Relaxed structures: Immm LiC(011) on Cm B4C(010)

6 cells of LiC(011) on 2 of B4C(010), with [1-11] along [101]; the film is strained by +4.6% and −4.2% in the plane and +0.6% along its normal. The learned potential PET-MAD placed the film on the substrate, for up to three pairs of terminations. DFT then relaxed up to 6 Å on each side of the interface, with the rest of the substrate held and the rest of the film rigid, and the same atoms of each slab alone.

The interface (144 B, 108 C and 72 Li atoms), relaxed in r2SCAN+rVV10:
324
Lattice="0.8306 7.6664 0 -10.0826 0 0 0 0 50.4" pbc="T T F"
B -7.078 4.873 6.512
B -2.037 4.873 6.512
B -5.673 5.702 6.504
B -0.632 5.702 6.504
B -5.674 4.168 7.038
B -0.633 4.168 7.038
B -7.071 6.408 7.048
B -2.03 6.408 7.048
B -6.783 1.477 7.566
B -1.742 1.477 7.566
B -7.187 3.764 7.814
B -2.145 3.764 7.814
C -8.024 5.303 7.844
B -4.579 5.272 7.824
C -2.983 5.303 7.844
B 0.462 5.272 7.824
B -5.524 6.823 7.8
B -0.483 6.823 7.8
C -5.774 0.559 7.926
C -0.733 0.559 7.926
C -7.809 2.388 7.918
C -2.768 2.388 7.918
B -5.618 4.009 8.761
B -0.577 4.009 8.761
B -7.111 6.585 8.757
B -2.07 6.585 8.757
B -5 1.019 9.174
B 0.041 1.019 9.174
B -8.55 1.908 9.182
B -3.508 1.908 9.182
B -5.606 5.761 9.247
B -0.565 5.761 9.247
B -7.123 4.847 9.264
B -2.081 4.847 9.264
B -8.56 0.198 9.725
B -3.519 0.198 9.725
B -5.004 2.723 9.732
B 0.037 2.723 9.732
B -5.045 0.007 10.621
B -0.004 0.007 10.621
B -7.541 1.413 10.624
B -2.5 1.413 10.624
C -5.901 1.499 10.63
C -0.86 1.499 10.63
B -8.512 2.926 10.617
B -3.47 2.926 10.617
C -7.828 4.381 10.624
C -2.786 4.381 10.624
C -4.94 6.261 10.617
C 0.101 6.261 10.617
B -8.908 5.317 10.668
B -3.866 5.317 10.668
B -8.553 0.189 11.53
B -3.511 0.189 11.53
B -5.011 2.734 11.521
B 0.03 2.734 11.521
B -8.547 1.923 12.044
B -3.506 1.923 12.044
B -7.108 4.849 11.98
B -2.067 4.849 11.98
B -5.611 5.756 11.994
B -0.57 5.756 11.994
B -5.003 1.016 12.057
B 0.039 1.016 12.057
B -5.617 4.022 12.508
B -0.575 4.022 12.508
B -7.117 6.567 12.517
B -2.075 6.567 12.517
C -5.735 0.557 13.417
C -0.693 0.557 13.417
B -6.824 1.486 13.417
B -1.782 1.486 13.417
C -7.887 2.435 13.417
C -2.846 2.435 13.417
B -7.147 3.832 13.417
B -2.106 3.832 13.417
C -8.003 5.339 13.417
B -4.614 5.252 13.417
C -2.962 5.339 13.417
B 0.427 5.252 13.417
B -5.578 6.772 13.417
B -0.537 6.772 13.417
B -5.617 4.022 14.326
B -0.575 4.022 14.326
B -7.117 6.567 14.317
B -2.075 6.567 14.317
B -5.003 1.016 14.776
B 0.039 1.016 14.776
B -8.547 1.923 14.79
B -3.506 1.923 14.79
B -5.611 5.756 14.839
B -0.57 5.756 14.839
B -7.108 4.849 14.853
B -2.067 4.849 14.853
B -8.553 0.189 15.304
B -3.511 0.189 15.304
B -5.011 2.734 15.312
B 0.03 2.734 15.312
B -7.55 1.418 16.213
B -2.509 1.418 16.213
C -5.897 1.506 16.213
C -0.856 1.506 16.213
B -8.514 2.938 16.213
B -3.473 2.938 16.213
C -7.84 4.39 16.213
C -2.799 4.39 16.213
B -8.929 5.319 16.213
B -3.888 5.319 16.213
C -4.951 6.268 16.213
C 0.09 6.268 16.213
B -4.211 7.665 16.213
B 0.83 7.665 16.213
B -8.553 0.189 17.121
B -3.511 0.189 17.121
B -5.011 2.734 17.113
B 0.03 2.734 17.113
B -5.003 1.016 17.649
B 0.039 1.016 17.649
B -8.547 1.923 17.635
B -3.506 1.923 17.635
B -7.108 4.849 17.572
B -2.067 4.849 17.572
B -5.611 5.756 17.586
B -0.57 5.756 17.586
B -5.617 4.022 18.1
B -0.575 4.022 18.1
B -7.117 6.567 18.108
B -2.075 6.567 18.108
C -5.74 0.556 19.009
C -0.689 0.552 19.013
B -6.825 1.484 18.989
B -1.777 1.49 18.997
C -7.884 2.429 19.015
C -2.846 2.442 19.005
B -7.15 3.839 19.026
B -2.101 3.839 19.002
B -4.615 5.246 19.017
C -8.006 5.345 19.007
C -2.962 5.338 18.992
B 0.432 5.257 19.006
B -5.585 6.764 19.028
B -0.54 6.768 19.005
B -5.629 4.026 19.944
B -0.563 4.034 19.88
B -2.08 6.544 19.867
B -7.12 6.555 19.94
B -5.019 1.014 20.366
B 0.047 1.001 20.37
B -8.526 1.902 20.398
B -3.517 1.935 20.362
B -0.569 5.766 20.449
B -2.06 4.832 20.453
B -7.138 4.859 20.482
B -5.604 5.741 20.47
B -3.507 0.179 20.794
B 0.041 2.74 20.819
B -8.562 0.17 20.971
B -5.019 2.727 20.963
B -2.48 1.402 21.701
C -0.875 1.548 21.718
C -2.804 4.348 21.741
B -4.185 7.57 21.743
B -3.399 2.926 21.843
B -8.501 2.989 21.768
C -7.903 4.414 21.775
C -4.919 6.223 21.83
C 0.086 6.287 21.783
B -0.088 0.005 21.867
B -7.563 1.422 21.872
C -5.886 1.477 21.861
B -3.823 5.316 21.907
B -9.037 5.242 22.079
B -3.418 0.152 22.499
B -0.04 2.863 22.527
B -8.723 0.313 22.84
B -4.866 2.611 22.776
Li -1.255 5.163 23.001
Li -6.487 5.371 22.963
B -4.871 0.891 23.154
B -0.24 1.238 23.245
B -3.286 1.732 23.223
B -8.666 2.029 23.186
C -5.151 3.538 23.999
Li -3.69 5.926 24.076
C -7.62 7.107 24.111
C -5.301 0.357 24.509
C -1.146 1.304 24.637
C -2.441 1.76 24.625
C -8.278 2.478 24.583
Li -0.301 3.217 24.67
C -5.009 4.11 25.103
C -1.928 5.524 25.11
C -7.527 6.632 25.263
Li -4.339 1.984 25.422
C -0.79 5.086 25.364
Li -7.184 0.814 25.545
Li -2.713 3.745 25.713
Li -1.91 7.49 25.651
C -4.417 7.665 25.694
C -8.278 2.707 25.798
Li -8.865 4.937 25.811
Li -9.663 0.738 25.875
Li -5.6 5.976 26.002
Li -6.533 3.482 26.315
Li -1.799 1.735 26.895
Li -1.229 5.543 27.472
Li -7.781 6.709 27.559
Li -5.127 0.314 27.713
Li -4.604 4.196 27.66
Li -8.47 2.896 27.799
C -1.989 7.586 27.941
C -5.909 2.321 28.026
C -2.509 3.617 27.977
C -8.955 4.92 28.02
C -9.486 0.917 28.089
C -5.598 5.986 28.123
C -3.215 0.415 29.021
C -9.799 1.693 29.021
C -6.299 2.97 29.021
C -2.8 4.248 29.021
C -9.383 5.526 29.021
C -5.884 6.804 29.021
Li -7.55 1.067 29.48
Li -4.051 2.345 29.48
Li -0.552 3.622 29.48
Li -7.135 4.9 29.48
Li -3.636 6.178 29.48
Li -0.136 7.456 29.48
Li -3.301 0.621 31.178
Li 0.199 1.899 31.178
Li -6.385 3.176 31.178
Li -2.885 4.454 31.178
Li 0.614 5.732 31.178
Li -5.969 7.009 31.178
C -7.636 1.273 31.638
C -4.136 2.551 31.638
C -0.637 3.829 31.638
C -7.221 5.107 31.638
C -3.721 6.384 31.638
C -0.222 7.662 31.638
C -1.33 0.729 32.613
C -7.913 2.007 32.613
C -4.414 3.284 32.613
C -0.915 4.562 32.613
C -7.498 5.84 32.613
C -3.999 7.118 32.613
Li -9.164 0.103 33.072
Li -5.665 1.381 33.072
Li -2.166 2.659 33.072
Li -8.749 3.936 33.072
Li -5.25 5.214 33.072
Li -1.75 6.492 33.072
Li -1.415 0.935 34.77
Li -7.998 2.212 34.77
Li -4.499 3.49 34.77
Li -1 4.768 34.77
Li -7.583 6.046 34.77
Li -4.084 7.323 34.77
C -9.25 0.31 35.23
C -5.75 1.587 35.23
C -2.251 2.865 35.23
C -8.834 4.143 35.23
C -5.335 5.421 35.23
C -1.836 6.698 35.23
C -9.527 1.043 36.205
C -6.028 2.321 36.205
C -2.529 3.598 36.205
C -9.112 4.876 36.205
C -5.613 6.154 36.205
C -2.113 7.432 36.205
Li -7.279 0.417 36.664
Li -3.78 1.695 36.664
Li -0.28 2.973 36.664
Li -6.864 4.25 36.664
Li -3.364 5.528 36.664
Li 0.135 6.806 36.664
Li -9.613 1.249 38.362
Li -6.113 2.526 38.362
Li -2.614 3.804 38.362
Li -9.197 5.082 38.362
Li -5.698 6.36 38.362
Li -2.199 7.637 38.362
C -7.364 0.624 38.822
C -3.865 1.901 38.822
C -0.366 3.179 38.822
C -6.949 4.457 38.822
C -3.45 5.734 38.822
C 0.049 7.012 38.822
C -1.097 0.045 39.807
C -7.68 1.322 39.807
C -4.181 2.6 39.807
C -0.681 3.878 39.807
C -7.265 5.155 39.807
C -3.765 6.433 39.807
Li -5.426 0.723 40.293
Li -1.927 2 40.293
Li -8.51 3.278 40.293
Li -5.011 4.556 40.293
Li -1.511 5.834 40.293
Li -8.095 7.112 40.293
Li -1.202 0.254 41.994
Li -7.786 1.532 41.994
Li -4.286 2.81 41.994
Li -0.787 4.088 41.994
Li -7.37 5.365 41.994
Li -3.871 6.643 41.994
C -5.515 0.912 42.485
C -2.015 2.19 42.485
C -8.599 3.467 42.485
C -5.1 4.745 42.485
C -1.6 6.023 42.485
C -8.184 7.301 42.485
C -9.38 0.375 43.419
C -5.881 1.653 43.419
C -2.382 2.93 43.419
C -8.965 4.208 43.419
C -5.466 5.486 43.419
C -1.966 6.763 43.419
Li -3.581 1.006 43.815
Li -0.082 2.283 43.815
Li -6.665 3.561 43.815
Li -3.166 4.839 43.815
Li 0.333 6.117 43.815
Li -6.25 7.394 43.815

The strained slab of Immm LiC(011) alone (72 C and 72 Li atoms), relaxed in r2SCAN+rVV10:
144
Lattice="0.8306 7.6664 0 -10.0826 0 0 0 0 33.6" pbc="T T F"
Li -7.044 0.085 6.915
Li -3.545 1.363 6.915
Li -0.046 2.64 6.915
Li -6.629 3.918 6.915
Li -3.129 5.196 6.915
Li 0.37 6.473 6.915
C -1.246 0.705 7.316
C -7.83 1.982 7.316
C -4.33 3.26 7.316
C -0.831 4.538 7.316
C -7.414 5.816 7.316
C -3.915 7.093 7.316
C -5.116 0.182 8.242
C -1.617 1.459 8.242
C -8.2 2.737 8.242
C -4.701 4.015 8.242
C -1.202 5.292 8.242
C -7.785 6.57 8.242
Li -9.428 0.824 8.739
Li -5.929 2.102 8.739
Li -2.429 3.38 8.739
Li -9.013 4.658 8.739
Li -5.514 5.935 8.739
Li -2.014 7.213 8.739
Li -5.211 0.372 10.432
Li -1.711 1.649 10.432
Li -8.295 2.927 10.432
Li -4.795 4.205 10.432
Li -1.296 5.483 10.432
Li -7.879 6.76 10.432
C -9.539 1.039 10.914
C -6.04 2.317 10.914
C -2.541 3.594 10.914
C -9.124 4.872 10.914
C -5.625 6.15 10.914
C -2.126 7.427 10.914
C -3.28 0.46 11.898
C -9.863 1.738 11.898
C -6.364 3.015 11.898
C -2.865 4.293 11.898
C -9.448 5.571 11.898
C -5.949 6.848 11.898
Li -7.615 1.112 12.357
Li -4.115 2.39 12.357
Li -0.616 3.667 12.357
Li -7.2 4.945 12.357
Li -3.7 6.223 12.357
Li -0.201 7.5 12.357
Li -3.365 0.666 14.055
Li 0.134 1.943 14.055
Li -6.449 3.221 14.055
Li -2.95 4.499 14.055
Li 0.549 5.777 14.055
Li -6.034 7.054 14.055
C -1.117 0.041 14.515
C -7.7 1.318 14.515
C -4.201 2.596 14.515
C -0.702 3.874 14.515
C -7.285 5.152 14.515
C -3.786 6.429 14.515
C -1.395 0.774 15.49
C -7.978 2.052 15.49
C -4.479 3.329 15.49
C -0.979 4.607 15.49
C -7.562 5.885 15.49
C -4.063 7.162 15.49
Li -9.229 0.148 15.949
Li -5.729 1.426 15.949
Li -2.23 2.704 15.949
Li -8.813 3.981 15.949
Li -5.314 5.259 15.949
Li -1.815 6.537 15.949
Li -1.48 0.98 17.647
Li -8.063 2.257 17.647
Li -4.564 3.535 17.647
Li -1.064 4.813 17.647
Li -7.648 6.091 17.647
Li -4.149 7.368 17.647
C -9.314 0.354 18.107
C -5.815 1.632 18.107
C -2.316 2.91 18.107
C -8.899 4.188 18.107
C -5.4 5.465 18.107
C -1.9 6.743 18.107
C -9.592 1.088 19.082
C -6.093 2.365 19.082
C -2.593 3.643 19.082
C -9.177 4.921 19.082
C -5.677 6.199 19.082
C -2.178 7.476 19.082
Li -7.343 0.462 19.541
Li -3.844 1.74 19.541
Li -0.345 3.018 19.541
Li -6.928 4.295 19.541
Li -3.429 5.573 19.541
Li 0.07 6.851 19.541
Li -3.094 0.016 21.239
Li -9.677 1.294 21.239
Li -6.178 2.571 21.239
Li -2.679 3.849 21.239
Li -9.262 5.127 21.239
Li -5.763 6.404 21.239
C -7.429 0.668 21.699
C -3.93 1.946 21.699
C -0.43 3.224 21.699
C -7.014 4.502 21.699
C -3.514 5.779 21.699
C -0.015 7.057 21.699
C -1.161 0.089 22.684
C -7.745 1.367 22.684
C -4.245 2.645 22.684
C -0.746 3.923 22.684
C -7.329 5.2 22.684
C -3.83 6.478 22.684
Li -5.49 0.768 23.17
Li -1.991 2.045 23.17
Li -8.575 3.323 23.17
Li -5.075 4.601 23.17
Li -1.576 5.879 23.17
Li -8.159 7.156 23.17
Li -1.267 0.299 24.871
Li -7.85 1.577 24.871
Li -4.351 2.855 24.871
Li -0.852 4.132 24.871
Li -7.435 5.41 24.871
Li -3.936 6.688 24.871
C -5.579 0.957 25.361
C -2.08 2.235 25.361
C -8.663 3.512 25.361
C -5.164 4.79 25.361
C -1.665 6.068 25.361
C -8.248 7.346 25.361
C -9.445 0.42 26.296
C -5.946 1.698 26.296
C -2.446 2.975 26.296
C -9.03 4.253 26.296
C -5.53 5.531 26.296
C -2.031 6.808 26.296
Li -3.646 1.051 26.692
Li -0.147 2.328 26.692
Li -6.73 3.606 26.692
Li -3.231 4.884 26.692
Li 0.269 6.162 26.692
Li -6.315 7.439 26.692

The interface (144 B, 108 C and 72 Li atoms), relaxed in r2SCAN+rVV10:
324
Lattice="0.8306 7.6664 0 -10.0826 0 0 0 0 51.2" pbc="T T F"
B -8.148 0.155 6.558
B -3.107 0.155 6.558
B -8.437 1.666 6.807
B -3.396 1.666 6.807
B -9.61 0.518 7.187
B -4.569 0.518 7.187
B -7.136 6.344 7.3
B -2.095 6.344 7.3
B -7.037 1.214 7.651
B -1.996 1.214 7.651
C -5.767 0.466 8.043
C -0.726 0.466 8.043
C -7.85 2.494 7.952
C -2.809 2.494 7.952
B -7.181 3.897 8.107
B -2.14 3.897 8.107
C -8.033 5.29 8.104
C -2.992 5.29 8.104
B -5.606 6.657 8.097
B -0.565 6.657 8.097
B -4.647 5.214 8.217
B 0.395 5.214 8.217
B -5.651 4.025 8.981
B -0.61 4.025 8.981
B -7.118 6.535 9.052
B -2.076 6.535 9.052
B -5.028 1.012 9.401
B 0.013 1.012 9.401
B -8.519 1.953 9.391
B -3.478 1.953 9.391
B -7.12 4.85 9.56
B -2.079 4.85 9.56
B -5.651 5.741 9.568
B -0.61 5.741 9.568
B -8.549 0.205 9.938
B -3.508 0.205 9.938
B -5.026 2.73 9.922
B 0.015 2.73 9.922
B -5.047 0.014 10.848
B -0.006 0.014 10.848
B -7.539 1.423 10.828
B -2.498 1.423 10.828
C -5.902 1.492 10.828
C -0.86 1.492 10.828
B -8.513 2.927 10.844
B -3.472 2.927 10.844
C -7.85 4.367 10.886
C -2.809 4.367 10.886
B -8.925 5.31 10.888
B -3.884 5.31 10.888
C -4.933 6.282 10.877
C 0.108 6.282 10.877
B -5.011 2.734 11.746
B 0.03 2.734 11.746
B -8.553 0.189 11.755
B -3.511 0.189 11.755
B -7.108 4.849 12.206
B -2.067 4.849 12.206
B -5.611 5.756 12.219
B -0.57 5.756 12.219
B -5.003 1.016 12.283
B 0.039 1.016 12.283
B -8.547 1.923 12.269
B -3.506 1.923 12.269
B -5.617 4.022 12.733
B -0.575 4.022 12.733
B -7.117 6.567 12.742
B -2.075 6.567 12.742
C -5.735 0.557 13.642
C -0.693 0.557 13.642
B -6.824 1.486 13.642
B -1.782 1.486 13.642
C -7.887 2.435 13.642
C -2.846 2.435 13.642
B -7.147 3.832 13.642
B -2.106 3.832 13.642
C -8.003 5.339 13.642
B -4.614 5.252 13.642
C -2.962 5.339 13.642
B 0.427 5.252 13.642
B -5.578 6.772 13.642
B -0.537 6.772 13.642
B -7.117 6.567 14.542
B -2.075 6.567 14.542
B -5.617 4.022 14.551
B -0.575 4.022 14.551
B -5.003 1.016 15.001
B 0.039 1.016 15.001
B -8.547 1.923 15.015
B -3.506 1.923 15.015
B -7.108 4.849 15.078
B -2.067 4.849 15.078
B -5.611 5.756 15.065
B -0.57 5.756 15.065
B -8.553 0.189 15.529
B -3.511 0.189 15.529
B -5.011 2.734 15.538
B 0.03 2.734 15.538
B -7.55 1.418 16.438
B -2.509 1.418 16.438
C -5.897 1.506 16.438
C -0.856 1.506 16.438
B -8.514 2.938 16.438
B -3.473 2.938 16.438
C -7.84 4.39 16.438
C -2.799 4.39 16.438
B -8.929 5.319 16.438
B -3.888 5.319 16.438
C -4.951 6.268 16.438
C 0.09 6.268 16.438
B -4.211 7.665 16.438
B 0.83 7.665 16.438
B -8.553 0.189 17.346
B -3.511 0.189 17.346
B -5.011 2.734 17.338
B 0.03 2.734 17.338
B -7.108 4.849 17.797
B -2.067 4.849 17.797
B -5.611 5.756 17.811
B -0.57 5.756 17.811
B -5.003 1.016 17.874
B 0.039 1.016 17.874
B -8.547 1.923 17.86
B -3.506 1.923 17.86
B -5.617 4.022 18.325
B -0.575 4.022 18.325
B -7.117 6.567 18.333
B -2.075 6.567 18.333
C -5.755 0.538 19.192
C -0.729 0.541 19.177
B -6.844 1.469 19.196
B -1.813 1.477 19.194
C -7.867 2.457 19.192
C -2.84 2.462 19.213
B -7.149 3.85 19.238
C -8.006 5.343 19.238
B -5.583 6.757 19.246
B -0.544 6.76 19.243
B -2.106 3.855 19.255
B -4.616 5.253 19.26
C -2.964 5.34 19.264
B 0.431 5.262 19.251
B -7.13 6.553 20.147
B -5.636 4.037 20.161
B -0.569 4.045 20.157
B -2.083 6.566 20.157
B -4.999 1.009 20.501
B 0.032 1.001 20.476
B -8.564 1.887 20.491
B -3.54 1.936 20.537
B -7.158 4.856 20.697
B -2.07 4.851 20.737
B -5.604 5.764 20.708
B -0.551 5.786 20.721
B 0.041 2.692 21.022
B -8.588 0.187 21.054
B -3.542 0.216 21.087
B -5.008 2.712 21.054
B -5.087 0.049 21.947
B -0.02 0.052 21.933
B -7.578 1.356 21.85
C -5.933 1.432 21.947
B -2.536 1.455 21.889
C -0.874 1.458 21.913
B -8.507 2.809 21.93
B -3.503 2.875 22.036
C -7.954 4.315 22.018
C -2.782 4.349 22.134
C -4.924 6.291 22.167
C 0.113 6.353 22.152
B -3.865 5.294 22.281
B -9.2 5.099 22.374
B 0.104 2.444 22.733
B -5.076 2.538 22.782
B -6.877 4.601 23.075
Li -1.857 7.17 23.246
B -0.494 3.851 23.346
B -0.397 5.559 23.513
B -5.792 5.805 23.484
B -1.927 4.657 23.6
B -5.798 3.595 23.872
Li -8.139 2.8 24.239
Li -1.795 2.351 24.624
Li -7.795 7.215 24.628
C -5.669 6.536 24.82
Li -5.103 1.113 24.901
C 0.321 5.78 24.886
C -2.498 4.608 25.021
C -2.947 0.457 25.09
C -5.998 3.347 25.323
C -9.232 1.368 25.476
Li -4.66 4.873 25.536
C -9.2 5.859 26
C -5.626 7.057 25.971
C 0.246 2.281 26.079
C -3.121 0.963 26.22
C -2.743 4.564 26.254
Li -0.904 0.234 26.498
C -6.069 3.232 26.573
Li -0.556 4.173 26.636
Li -7.196 5.205 26.714
Li -3.236 6.69 26.683
Li -7.447 1.484 26.763
Li -3.883 2.814 26.919
Li -9.788 2.292 28.333
Li -9.289 6.102 28.291
Li -5.749 7.293 28.278
Li -3.089 0.966 28.405
Li -2.767 4.778 28.405
Li -6.244 3.502 28.577
C -0.901 0.375 28.846
C -0.473 4.252 28.829
C -7.085 5.502 28.838
C -7.508 1.553 28.916
C -3.527 6.773 28.859
C -3.884 2.803 28.998
C -1.201 1.046 29.863
C -7.784 2.324 29.863
C -4.285 3.601 29.863
C -0.786 4.879 29.863
C -7.369 6.157 29.863
C -3.87 7.434 29.863
Li -9.035 0.42 30.322
Li -5.536 1.698 30.322
Li -2.037 2.975 30.322
Li -8.62 4.253 30.322
Li -5.121 5.531 30.322
Li -1.621 6.809 30.322
Li -1.286 1.252 32.02
Li -7.87 2.529 32.02
Li -4.37 3.807 32.02
Li -0.871 5.085 32.02
Li -7.454 6.362 32.02
Li -3.955 7.64 32.02
C -9.121 0.626 32.48
C -5.621 1.904 32.48
C -2.122 3.182 32.48
C -8.706 4.46 32.48
C -5.206 5.737 32.48
C -1.707 7.015 32.48
C -2.815 0.082 33.455
C -9.398 1.36 33.455
C -5.899 2.638 33.455
C -2.4 3.915 33.455
C -8.983 5.193 33.455
C -5.484 6.471 33.455
Li -7.15 0.734 33.914
Li -3.651 2.012 33.914
Li -0.151 3.289 33.914
Li -6.734 4.567 33.914
Li -3.235 5.845 33.914
Li 0.264 7.123 33.914
Li -2.9 0.288 35.612
Li -9.483 1.566 35.612
Li -5.984 2.843 35.612
Li -2.485 4.121 35.612
Li -9.068 5.399 35.612
Li -5.569 6.676 35.612
C -7.235 0.941 36.072
C -3.736 2.218 36.072
C -0.237 3.496 36.072
C -6.82 4.774 36.072
C -3.321 6.051 36.072
C 0.178 7.329 36.072
C -0.929 0.396 37.047
C -7.513 1.674 37.047
C -4.013 2.951 37.047
C -0.514 4.229 37.047
C -7.098 5.507 37.047
C -3.598 6.785 37.047
Li -5.264 1.048 37.506
Li -1.765 2.326 37.506
Li -8.348 3.603 37.506
Li -4.849 4.881 37.506
Li -1.35 6.159 37.506
Li -7.933 7.437 37.506
Li -1.015 0.602 39.204
Li -7.598 1.879 39.204
Li -4.099 3.157 39.204
Li -0.6 4.435 39.204
Li -7.183 5.713 39.204
Li -3.684 6.99 39.204
C -5.35 1.254 39.664
C -1.851 2.532 39.664
C -8.434 3.81 39.664
C -4.935 5.088 39.664
C -1.435 6.365 39.664
C -8.019 7.643 39.664
C -9.165 0.675 40.649
C -5.666 1.953 40.649
C -2.166 3.231 40.649
C -8.75 4.509 40.649
C -5.25 5.786 40.649
C -1.751 7.064 40.649
Li -6.911 0.076 41.135
Li -3.412 1.354 41.135
Li 0.088 2.631 41.135
Li -6.495 3.909 41.135
Li -2.996 5.187 41.135
Li 0.503 6.465 41.135
Li -9.271 0.885 42.836
Li -5.771 2.163 42.836
Li -2.272 3.441 42.836
Li -8.855 4.718 42.836
Li -5.356 5.996 42.836
Li -1.857 7.274 42.836
C -7 0.265 43.327
C -3.5 1.543 43.327
C -0.001 2.821 43.327
C -6.584 4.098 43.327
C -3.085 5.376 43.327
C 0.414 6.654 43.327
C -7.366 1.006 44.261
C -3.867 2.283 44.261
C -0.367 3.561 44.261
C -6.951 4.839 44.261
C -3.451 6.117 44.261
C 0.048 7.394 44.261
Li -5.066 0.359 44.657
Li -1.567 1.637 44.657
Li -8.15 2.914 44.657
Li -4.651 4.192 44.657
Li -1.152 5.47 44.657
Li -7.735 6.747 44.657
